Relaxed structures from a DFT study of these cases:
- an N vacancy with added O near the interface of SiO2 on Si3N4
- an N vacancy near the interface of SiO2 on Si3N4

They can include metastable forms and reference structures, such as a clean host or a free molecule. Learned potentials proposed many of the starting structures, and made any amorphous part.

A periodic cell (H11N80O76Si97, charge -1), relaxed in r2SCAN:
264
Lattice="11.3 0 0 0 11.3 0 0.0291 0.0511 25.4063" pbc="T T T"
O 6.282 10.147 0.139
Si 6.85 8.627 0.243
N 1.775 6.477 0.342
Si 3.186 9.736 0.308
O 10.484 10.586 0.31
O 8.964 5.911 0.366
N 10.694 7.864 0.419
Si 9.607 2.254 0.681
O 4.968 5.933 0.796
N 4.162 8.372 0.816
O 11.057 2.949 0.945
N 1.648 9.269 0.877
Si 1.126 2.013 1.051
Si 6.099 4.807 1.081
N 3.753 11.15 1.088
N 8.278 3.098 1.284
Si 3.454 3.828 1.313
Si 5.486 10.915 1.281
Si 9.987 6.617 1.402
N 6.242 1.044 1.611
O 2.536 2.532 1.651
N 5.064 3.517 1.72
N 9.238 0.864 1.817
N 6.61 7.968 1.83
Si 10.597 11.12 1.873
N 11.182 5.503 1.99
Si 1.503 6.13 1.959
Si 7.752 1.597 2.07
N 0.655 0.875 2.21
N 2.69 4.955 2.329
N 7.088 5.283 2.428
Si 5.011 8.416 2.374
Si 1.281 9.186 2.574
Si 5.494 2.16 2.721
Si 8.016 3.894 2.798
N 10.956 9.765 2.847
N 5.186 10.056 2.8
N 9.134 7.103 2.898
H 10.243 9.05 2.95
Si 3.735 11.017 2.883
Si 7.378 6.926 2.951
N 1.456 7.536 3.075
N 7.052 2.549 3.408
Si 10.963 4.601 3.441
H 3.608 6.881 3.467
N 2.364 10.175 3.505
N 4.285 1.263 3.626
N 0.863 3.411 3.733
N 9.476 3.831 3.725
N 4.391 7.477 3.686
Si 0.689 1.68 3.83
Si 2.367 4.231 3.846
H 9.701 1.834 4.093
N 10.448 1.26 4.45
Si 9.645 6.701 4.534
N 11.149 5.976 4.632
N 6.815 7.366 4.582
N 2.407 5.655 4.729
Si 1.329 6.904 4.724
N 1.941 1.125 4.903
N 3.42 3.508 4.983
Si 3.508 1.847 5.108
N 8.428 5.531 5.112
Si 1.88 10.696 5.098
H 7.398 2.44 5.206
Si 5.231 7.191 5.158
Si 9.021 3.994 5.452
N 0.316 10.379 5.664
Si 10.271 0.28 5.783
N 9.259 7.754 5.848
Si 7.776 6.823 5.924
N 8.058 2.681 5.954
Si 3.3 4.967 5.958
N 4.862 5.64 6.013
N 1.837 7.678 6.211
N 3.066 10.118 6.226
N 8.909 10.651 6.275
H 10.85 4.963 6.37
H 5.544 10.657 6.39
N 10.172 4.262 6.646
N 5.053 8.253 6.551
N 4.167 1.513 6.677
Si 3.343 8.498 6.798
Si 9.288 9.055 6.901
Si 4.277 11.107 6.959
N 10.733 0.82 7.312
N 2.272 5.135 7.367
Si 5.787 5.24 7.43
N 6.995 6.525 7.397
Si 0.353 10.606 7.375
Si 7.468 2.453 7.549
N 6.062 3.512 7.642
Si 1.817 6.76 7.739
N 7.686 9.127 7.742
Si 7.974 10.863 7.76
N 6.792 0.838 7.91
Si 6.316 8.107 7.859
N 10.76 9.25 7.945
N 1.63 0.17 8.142
Si 4.672 2.522 8.091
Si 10.253 3.749 8.241
N 0.59 3.118 8.263
N 3.158 7.654 8.318
Si 0.53 1.455 8.418
N 8.928 2.668 8.5
Si 1.958 4.028 8.634
N 4.214 10.818 8.682
N 4.894 5.511 8.843
N 3.267 3.056 8.885
N 0.576 6.912 8.935
Si 5.659 0.344 9.235
N 8.87 11.12 9.198
Si 0.244 8.572 9.3
Si 4.287 6.982 9.445
Si 2.594 10.934 9.438
N 5.6 8.12 9.456
Si 9.396 1.419 9.599
N 10.226 4.81 9.583
H 5.256 4.945 9.603
N 5.099 1.834 9.707
N 1.698 9.512 9.867
N 11.083 1.233 9.975
H 9.373 4.803 10.123
N 1.715 4.79 10.167
Si 0.251 5.694 10.204
N 6.452 10.624 10.294
Si 3.567 2.263 10.43
N 2.409 0.961 10.663
Si 8.039 11.135 10.7
Si 5.844 9.118 10.841
N 10.906 8.655 10.879
N 8.43 1.539 10.981
N 3.857 6.459 11.034
H 8.818 7.006 10.975
Si 0.63 0.832 11.394
Si 2.93 4.98 11.371
Si 1.172 9.182 11.472
N 3.672 3.429 11.732
Si 9.976 7.498 11.739
N 11.169 6.209 11.823
O 7.019 8.712 11.901
N 4.434 9.172 11.884
Si 3.77 7.62 12.316
N 0.936 10.647 12.282
N 8.649 10.719 12.262
N 2.032 7.977 12.397
Si 9.049 1.134 12.508
N 10.762 1.568 12.609
O 2.22 5.381 12.787
O 5.623 4.659 12.949
Si 1.14 6.585 12.939
Si 7.362 9.883 13.05
N 6.042 11.033 13.096
Si 4.541 3.469 13.296
N 9.655 8.099 13.285
Si 4.561 10.245 13.308
H 10.108 8.997 13.425
O 3.234 11.171 13.512
O 8.021 1.649 13.653
O 5.393 2.179 13.704
N 4.693 7.012 13.719
O 7.51 6.632 13.806
Si 1.688 10.74 13.815
Si 6.038 5.91 13.893
Si 6.524 1.082 14.066
Si 0.09 1.878 14.153
O 1.174 3.072 14.191
O 0.827 6.853 14.518
Si 8.416 7.871 14.452
O 0.886 0.549 14.638
O 3.585 3.73 14.628
N 7.513 9.295 14.612
O 1.524 9.406 14.68
O 4.53 9.425 14.72
O 10.251 2.205 15.231
Si 4.505 7.892 15.196
O 6.184 5.175 15.344
Si 2.223 3.299 15.424
Si 1.533 7.996 15.456
O 6.625 0.526 15.559
O 3.047 7.565 15.813
O 9.146 7.659 15.879
Si 7.433 10.429 16.234
O 2.361 1.888 16.266
O 5.617 7.444 16.297
O 1.541 4.411 16.445
Si 6.298 6.02 16.716
Si 10.225 2.015 16.834
O 10.467 5.751 16.866
O 0.82 8.227 16.882
O 8.697 1.757 17.189
Si 9.276 6.787 17.218
O 0.021 0.921 17.279
O 6.028 10.022 17.254
Si 1.631 0.905 17.391
Si 0.238 4.683 17.42
O 7.784 6.135 17.36
O 1.944 10.588 17.489
O 10.702 3.334 17.611
O 5.421 5.201 17.765
Si 1.18 9.269 18.086
O 4.594 2.854 18.363
Si 7.899 1.845 18.572
O 9.64 7.538 18.63
Si 5.759 10.799 18.62
O 6.761 0.759 18.745
O 7.199 3.307 18.655
Si 5.722 3.961 18.74
O 11.057 9.731 18.713
O 4.308 0.208 18.821
O 2.189 1.605 18.753
O 0.627 5.169 18.905
Si 3.764 1.689 19.136
O 2.039 8.425 19.207
Si 9.928 8.882 19.507
O 8.999 1.523 19.714
O 8.512 9.597 19.793
O 5.966 9.902 19.986
O 5.646 4.644 20.199
O 3.775 6.588 20.221
Si 0.705 5.016 20.508
Si 2.452 7.504 20.487
O 3.888 2.173 20.677
O 1.789 3.843 20.759
Si 7.318 9.876 20.864
O 1.268 6.479 20.977
O 10.576 8.775 21.02
Si 4.772 5.647 21.102
Si 8.927 1.011 21.242
O 10.609 4.575 21.279
O 7.636 0.047 21.529
Si 3.094 3.282 21.527
O 10.209 0.093 21.611
O 2.854 8.488 21.725
O 8.917 2.431 22.038
O 3.927 4.592 22.013
O 5.744 6.564 21.988
O 7.237 8.737 22.029
Si 10.798 9.975 22.112
Si 10.005 3.57 22.443
O 1.075 10.284 22.377
O 2.633 2.474 22.828
Si 6.777 7.424 22.871
O 11.246 2.691 22.975
Si 2.151 9.23 22.962
O 8.055 6.495 23.272
O 10.094 9.46 23.477
Si 1.361 2.937 23.673
O 9.309 4.342 23.697
O 1.401 4.619 23.766
O 1.247 8.157 23.789
O 3.645 6.558 24.004
O 3.186 9.844 24.066
Si 8.298 5.373 24.429
N 6.085 7.79 24.4
Si 2.511 5.506 24.57
H 9.521 1.822 24.715
O 1.446 1.866 24.894
O 6.887 4.77 25.015
Si 4.674 7.174 25.133
Si 9.937 9.268 25.067
O 3.337 4.244 25.172
Si 1.05 7.993 25.378
O 8.421 8.889 25.354

A periodic cell (H11N80O76Si97, charge +1), relaxed in HSE06:
264
Lattice="11.3 0 0 0 11.3 0 0.0291 0.0511 25.4063" pbc="T T T"
O 6.301 10.15 0.14
Si 6.864 8.631 0.242
N 1.792 6.479 0.349
Si 3.216 9.737 0.312
O 10.494 10.591 0.332
O 9.015 5.897 0.36
N 10.718 7.875 0.437
Si 9.634 2.258 0.702
O 4.996 5.924 0.79
N 4.192 8.373 0.811
N 1.677 9.273 0.882
O 11.082 2.956 0.956
Si 1.153 2.033 1.068
Si 6.129 4.802 1.081
N 3.778 11.151 1.094
N 8.298 3.1 1.295
Si 3.482 3.84 1.329
Si 5.51 10.915 1.287
Si 10.012 6.619 1.407
N 6.269 1.041 1.628
O 2.556 2.552 1.685
N 5.091 3.519 1.726
N 9.268 0.88 1.838
N 6.626 7.968 1.827
Si 10.622 11.134 1.888
N 11.207 5.516 2.007
Si 1.526 6.141 1.97
Si 7.776 1.602 2.082
N 0.68 0.889 2.22
N 2.719 4.973 2.341
N 7.113 5.288 2.428
Si 5.032 8.422 2.371
Si 1.304 9.2 2.577
Si 5.52 2.163 2.725
Si 8.035 3.899 2.803
N 5.205 10.059 2.803
Si 7.396 6.928 2.946
N 9.151 7.111 2.895
H 10.274 9.06 2.941
N 10.985 9.779 2.861
Si 3.758 11.024 2.886
N 1.475 7.55 3.081
N 7.076 2.553 3.418
Si 10.982 4.619 3.454
H 3.627 6.885 3.462
N 2.385 10.187 3.516
N 4.308 1.27 3.636
N 0.878 3.427 3.744
N 9.493 3.849 3.738
N 4.402 7.488 3.684
Si 0.711 1.697 3.828
Si 2.381 4.241 3.846
H 9.729 1.867 4.091
N 10.469 1.287 4.453
Si 9.655 6.716 4.527
N 11.161 5.997 4.646
N 6.825 7.379 4.576
N 2.413 5.666 4.734
Si 1.342 6.918 4.719
N 1.959 1.143 4.909
N 3.431 3.524 4.995
Si 3.525 1.861 5.101
N 8.437 5.552 5.109
Si 5.243 7.202 5.148
Si 1.893 10.719 5.097
H 7.423 2.457 5.196
Si 9.032 4.019 5.451
N 0.327 10.412 5.678
Si 10.285 0.308 5.776
N 9.263 7.776 5.844
Si 7.785 6.845 5.913
N 8.066 2.707 5.959
Si 3.311 4.986 5.954
N 4.869 5.664 6.017
N 1.859 7.694 6.212
N 3.068 10.143 6.246
N 8.924 10.678 6.274
H 10.844 5.004 6.359
H 5.555 10.663 6.432
N 5.062 8.271 6.547
N 4.178 1.53 6.686
N 10.171 4.306 6.653
Si 3.354 8.521 6.787
Si 9.295 9.079 6.887
Si 4.28 11.128 6.968
N 10.726 0.847 7.322
N 2.291 5.168 7.375
Si 5.796 5.27 7.422
N 7.003 6.553 7.391
Si 0.354 10.637 7.38
Si 7.471 2.49 7.545
N 6.065 3.541 7.65
Si 1.837 6.789 7.734
N 7.694 9.161 7.74
Si 7.983 10.893 7.739
Si 6.328 8.133 7.827
N 6.8 0.867 7.921
N 10.76 9.282 7.955
N 1.629 0.208 8.149
Si 4.68 2.545 8.079
Si 10.254 3.799 8.239
N 0.587 3.159 8.272
N 3.169 7.693 8.323
Si 0.532 1.496 8.402
N 8.928 2.719 8.508
Si 1.962 4.061 8.623
N 4.219 10.843 8.703
N 4.912 5.538 8.846
N 3.269 3.083 8.881
N 0.596 6.948 8.945
Si 5.666 0.373 9.229
N 8.879 11.162 9.186
Si 0.247 8.6 9.293
Si 4.303 7.012 9.419
N 5.624 8.142 9.449
Si 2.599 10.969 9.427
Si 9.414 1.46 9.571
N 10.226 4.859 9.591
H 5.297 4.987 9.603
N 5.1 1.859 9.709
N 1.703 9.544 9.868
N 11.093 1.272 9.968
H 9.375 4.835 10.132
N 1.712 4.824 10.164
Si 0.254 5.737 10.196
N 6.465 10.656 10.315
Si 3.571 2.295 10.406
N 2.423 0.988 10.682
Si 8.057 11.185 10.668
Si 5.892 9.127 10.809
N 10.913 8.68 10.892
N 8.447 1.575 10.977
N 3.868 6.493 11.021
H 8.808 7.035 11.051
Si 2.933 5.018 11.335
Si 0.66 0.872 11.36
Si 1.175 9.217 11.457
N 3.668 3.474 11.71
N 11.186 6.252 11.842
Si 9.989 7.533 11.765
O 7.05 8.728 11.918
N 4.486 9.152 11.901
N 8.702 10.761 12.235
Si 3.748 7.623 12.296
N 0.957 10.687 12.262
N 2.044 8.033 12.429
Si 9.089 1.176 12.484
N 10.789 1.6 12.592
O 2.271 5.438 12.776
O 5.599 4.729 12.948
Si 1.165 6.61 12.937
Si 7.456 9.916 12.981
N 6.079 11.03 13.06
Si 4.611 10.232 13.23
Si 4.508 3.53 13.253
N 9.619 8.165 13.32
O 5.381 2.217 13.582
H 10.22 8.948 13.552
O 8.026 1.629 13.664
N 4.688 7.075 13.744
O 3.249 10.943 13.664
Si 1.627 10.717 13.809
Si 6.502 1.148 13.942
Si 6.034 5.949 13.907
O 7.475 6.739 13.879
Si 0.118 1.918 14.125
O 1.171 3.129 14.212
O 0.857 6.847 14.525
Si 8.437 7.912 14.518
O 0.963 0.62 14.599
O 3.596 3.73 14.62
N 7.553 9.408 14.64
O 1.249 9.43 14.677
O 4.934 9.503 14.876
O 10.247 2.162 15.187
Si 4.528 7.874 15.23
O 6.201 5.182 15.328
Si 2.236 3.305 15.437
O 6.375 0.514 15.457
Si 1.457 8.043 15.453
Si 6.374 10.198 15.644
O 3.039 7.842 15.75
O 9.119 7.758 15.964
O 2.406 1.889 16.26
O 5.61 7.408 16.333
O 1.547 4.396 16.469
Si 6.33 5.968 16.729
Si 10.246 1.988 16.788
O 10.487 5.779 16.833
O 0.834 8.191 16.918
O 8.748 1.572 17.144
O 0.074 0.94 17.247
O 6.087 9.942 17.206
O 7.812 6.126 17.342
Si 9.305 6.789 17.252
Si 1.678 0.887 17.374
Si 0.22 4.672 17.411
O 10.617 3.353 17.524
O 1.961 10.56 17.461
O 5.456 5.125 17.74
Si 1.225 9.242 18.116
O 4.658 2.793 18.375
Si 7.966 1.784 18.532
O 6.847 0.668 18.624
O 7.249 3.235 18.579
Si 5.819 10.765 18.614
O 2.247 1.547 18.738
Si 5.78 3.903 18.741
O 9.666 7.511 18.661
O 11.097 9.69 18.733
O 4.376 0.165 18.755
O 0.585 5.107 18.902
Si 3.81 1.641 19.14
O 2.114 8.408 19.202
Si 9.981 8.845 19.556
O 9.03 1.487 19.694
O 8.557 9.567 19.764
O 6.039 9.826 19.909
O 5.732 4.626 20.171
O 3.839 6.568 20.222
Si 0.74 4.975 20.506
Si 2.51 7.475 20.495
O 3.915 2.105 20.677
O 1.849 3.818 20.713
O 1.314 6.447 20.923
Si 7.369 9.834 20.851
Si 4.838 5.612 21.092
O 10.602 8.747 21.057
Si 8.961 0.987 21.234
O 10.656 4.545 21.283
Si 3.128 3.242 21.516
O 7.652 11.325 21.471
O 10.226 0.055 21.596
O 2.875 8.465 21.73
O 8.964 2.407 22.012
O 3.997 4.535 21.965
O 5.801 6.527 21.98
O 7.26 8.706 22
Si 10.834 9.961 22.144
O 1.111 10.268 22.364
Si 10.038 3.551 22.453
O 2.647 2.459 22.814
Si 6.81 7.401 22.88
O 11.279 2.687 22.996
Si 2.181 9.217 22.973
O 8.092 6.492 23.282
O 10.124 9.471 23.502
Si 1.398 2.944 23.686
O 9.315 4.327 23.677
O 1.449 4.622 23.747
O 1.268 8.158 23.798
O 3.67 6.547 24.01
O 3.211 9.84 24.067
Si 8.331 5.364 24.435
N 6.106 7.79 24.391
Si 2.534 5.508 24.586
H 9.547 1.827 24.735
O 1.494 1.895 24.914
O 6.922 4.769 25.02
Si 4.701 7.168 25.136
Si 9.954 9.273 25.094
O 3.345 4.24 25.189
Si 1.072 7.998 25.389
O 8.437 8.885 25.352

A periodic cell (H11N80O76Si97, net moment 1 μB), relaxed in HSE06:
264
Lattice="11.3 0 0 0 11.3 0 0.0291 0.0511 25.4063" pbc="T T T"
O 6.303 10.139 0.14
Si 6.874 8.622 0.241
N 1.796 6.466 0.35
Si 3.223 9.722 0.309
O 10.505 10.585 0.328
O 8.997 5.91 0.372
N 10.724 7.865 0.436
Si 9.636 2.247 0.695
O 5.003 5.913 0.796
N 4.197 8.361 0.811
O 11.09 2.939 0.938
N 1.683 9.262 0.877
Si 1.162 2.021 1.064
Si 6.133 4.788 1.088
N 3.783 11.138 1.093
N 8.308 3.093 1.301
Si 3.485 3.83 1.335
Si 5.514 10.904 1.288
Si 10.012 6.617 1.411
N 6.274 1.03 1.629
O 2.56 2.544 1.692
N 5.094 3.507 1.733
N 9.268 0.868 1.829
N 6.632 7.96 1.824
Si 10.626 11.127 1.886
N 11.203 5.506 2.005
Si 1.524 6.13 1.97
Si 7.781 1.594 2.082
N 0.684 0.88 2.216
N 2.718 4.965 2.339
N 7.116 5.277 2.431
Si 5.037 8.41 2.369
Si 1.307 9.191 2.573
Si 5.524 2.15 2.73
Si 8.04 3.89 2.81
N 5.207 10.047 2.803
Si 7.397 6.918 2.945
N 9.152 7.112 2.892
H 10.275 9.054 2.941
N 10.987 9.771 2.854
Si 3.76 11.013 2.888
N 1.471 7.541 3.075
N 7.081 2.541 3.418
H 3.624 6.868 3.44
Si 10.98 4.616 3.46
N 2.384 10.18 3.514
N 4.311 1.259 3.637
N 0.875 3.422 3.738
N 9.494 3.841 3.747
N 4.399 7.47 3.668
Si 0.709 1.692 3.824
Si 2.378 4.235 3.845
H 9.738 1.899 4.098
N 10.463 1.286 4.437
Si 9.655 6.719 4.524
N 11.158 5.994 4.643
N 6.815 7.369 4.564
N 2.407 5.661 4.728
Si 1.34 6.915 4.719
N 1.958 1.139 4.897
N 3.425 3.521 4.991
Si 3.521 1.858 5.102
N 8.438 5.554 5.094
Si 5.231 7.19 5.138
Si 1.884 10.717 5.096
H 7.423 2.459 5.203
Si 9.029 4.026 5.464
N 0.315 10.422 5.669
Si 10.273 0.321 5.772
N 9.254 7.781 5.828
Si 7.779 6.841 5.899
N 8.062 2.716 5.965
Si 3.296 4.983 5.958
N 4.855 5.659 6.013
N 1.851 7.695 6.204
N 3.056 10.143 6.242
N 8.91 10.692 6.258
H 10.823 5.028 6.394
H 5.534 10.663 6.44
N 5.051 8.27 6.517
N 4.166 1.534 6.683
N 10.151 4.327 6.678
Si 3.348 8.52 6.782
Si 9.282 9.092 6.868
Si 4.26 11.134 6.974
N 10.715 0.864 7.311
N 2.274 5.169 7.37
Si 5.778 5.27 7.425
N 6.994 6.544 7.368
Si 0.338 10.651 7.375
Si 7.457 2.495 7.551
N 6.05 3.545 7.644
Si 1.825 6.795 7.735
N 7.684 9.163 7.705
Si 7.968 10.898 7.733
Si 6.324 8.128 7.791
N 6.786 0.875 7.909
N 10.739 9.291 7.933
N 1.612 0.222 8.138
Si 4.662 2.552 8.084
N 0.572 3.171 8.29
Si 10.238 3.808 8.266
N 3.163 7.695 8.315
Si 0.512 1.506 8.413
N 8.909 2.726 8.52
Si 1.951 4.073 8.637
N 4.193 10.855 8.7
N 4.888 5.536 8.848
N 3.252 3.084 8.883
N 0.573 6.958 8.927
Si 5.647 0.382 9.225
N 8.864 11.157 9.177
Si 0.213 8.609 9.282
Si 4.297 7.022 9.427
N 5.642 8.117 9.387
Si 2.569 10.977 9.428
Si 9.382 1.457 9.581
N 10.217 4.874 9.61
H 5.27 4.981 9.604
N 5.086 1.87 9.703
N 1.658 9.556 9.846
N 11.058 1.274 9.966
H 9.386 4.83 10.179
N 1.722 4.867 10.161
Si 0.25 5.761 10.204
N 6.462 10.643 10.265
Si 3.555 2.3 10.423
N 2.359 1.016 10.659
Si 5.869 9.115 10.734
Si 8.041 11.161 10.669
N 10.875 8.684 10.876
N 8.418 1.552 10.979
N 3.873 6.552 11.043
H 8.783 7.03 11.077
Si 2.947 5.066 11.344
Si 0.607 0.869 11.37
Si 1.141 9.222 11.442
N 3.659 3.499 11.704
N 4.4 9.247 11.653
N 11.182 6.276 11.841
Si 9.964 7.545 11.783
O 6.953 8.723 11.907
N 8.613 10.73 12.248
Si 3.765 7.762 12.293
N 0.925 10.685 12.251
N 2.027 8.066 12.412
Si 9.027 1.142 12.503
Si 4.4 10.804 12.458
N 10.737 1.568 12.602
O 2.26 5.455 12.777
Si 1.167 6.638 12.934
O 5.482 4.842 12.965
Si 7.299 9.927 12.989
N 5.994 11.069 13.049
Si 4.474 3.576 13.269
N 9.6 8.177 13.333
H 10.183 8.979 13.548
O 5.375 2.288 13.605
O 3.245 10.835 13.617
O 7.978 1.635 13.664
N 4.711 7.281 13.756
Si 1.642 10.684 13.793
Si 5.967 6.06 13.919
O 7.456 6.759 13.886
Si 6.444 1.151 13.96
Si 0.076 1.861 14.138
O 1.061 3.13 14.256
O 0.831 6.854 14.515
Si 8.386 7.963 14.516
O 0.998 0.61 14.579
O 3.518 3.739 14.61
N 7.459 9.422 14.634
O 1.224 9.424 14.686
O 10.187 1.998 15.2
O 6.133 5.231 15.313
Si 4.52 8.026 15.314
O 4.855 9.602 15.345
Si 2.173 3.314 15.439
O 6.366 0.547 15.476
Si 1.453 8.034 15.453
Si 6.313 10.226 15.719
O 3.009 7.767 15.758
O 9.077 7.805 15.968
O 2.377 1.908 16.268
O 5.566 7.402 16.407
O 1.5 4.404 16.482
Si 6.293 5.982 16.729
Si 10.209 1.938 16.805
O 10.465 5.826 16.842
O 0.812 8.198 16.918
O 8.738 1.485 17.233
Si 9.263 6.824 17.24
O 0.084 0.971 17.319
O 7.792 6.125 17.328
O 6.391 10.046 17.339
Si 1.69 0.894 17.387
O 10.515 3.373 17.429
Si 0.154 4.672 17.391
O 1.955 10.566 17.468
O 5.467 5.095 17.748
Si 1.22 9.243 18.104
O 4.728 2.764 18.392
Si 7.999 1.808 18.623
O 7.323 3.28 18.605
O 4.418 0.135 18.75
O 2.301 1.537 18.742
Si 5.829 3.898 18.749
O 9.624 7.538 18.662
O 11.1 9.697 18.743
Si 5.905 10.798 18.693
O 6.829 0.779 18.893
O 0.511 5.036 18.908
Si 3.865 1.614 19.137
O 2.109 8.406 19.198
Si 9.978 8.857 19.556
O 9.093 1.53 19.769
O 8.576 9.607 19.811
O 6.055 9.854 20.004
O 5.759 4.623 20.183
O 3.847 6.557 20.202
Si 0.73 4.947 20.499
Si 2.512 7.458 20.47
O 3.938 2.093 20.677
O 1.846 3.796 20.713
O 1.318 6.421 20.888
Si 7.399 9.848 20.912
Si 4.847 5.609 21.078
O 10.616 8.744 21.057
Si 8.998 0.992 21.292
O 10.663 4.534 21.32
Si 3.141 3.231 21.5
O 10.273 0.065 21.633
O 7.705 11.32 21.563
O 2.881 8.427 21.725
O 3.996 4.535 21.949
O 5.793 6.536 21.977
O 7.301 8.696 22.042
O 8.971 2.4 22.093
Si 10.858 9.95 22.145
O 1.137 10.247 22.369
Si 10.057 3.544 22.493
O 2.672 2.455 22.811
Si 6.817 7.385 22.883
O 11.301 2.672 23.017
Si 2.199 9.187 22.967
O 8.087 6.454 23.278
O 10.148 9.453 23.503
Si 1.426 2.933 23.686
O 9.354 4.324 23.727
O 1.465 4.612 23.749
O 1.281 8.135 23.797
O 3.682 6.536 24.016
O 3.228 9.813 24.064
Si 8.334 5.35 24.45
N 6.119 7.773 24.398
Si 2.545 5.497 24.589
H 9.536 1.814 24.731
O 1.528 1.883 24.916
O 6.925 4.747 25.027
Si 4.713 7.156 25.14
Si 9.965 9.266 25.091
O 3.356 4.229 25.194
Si 1.079 7.985 25.387
O 8.445 8.887 25.351
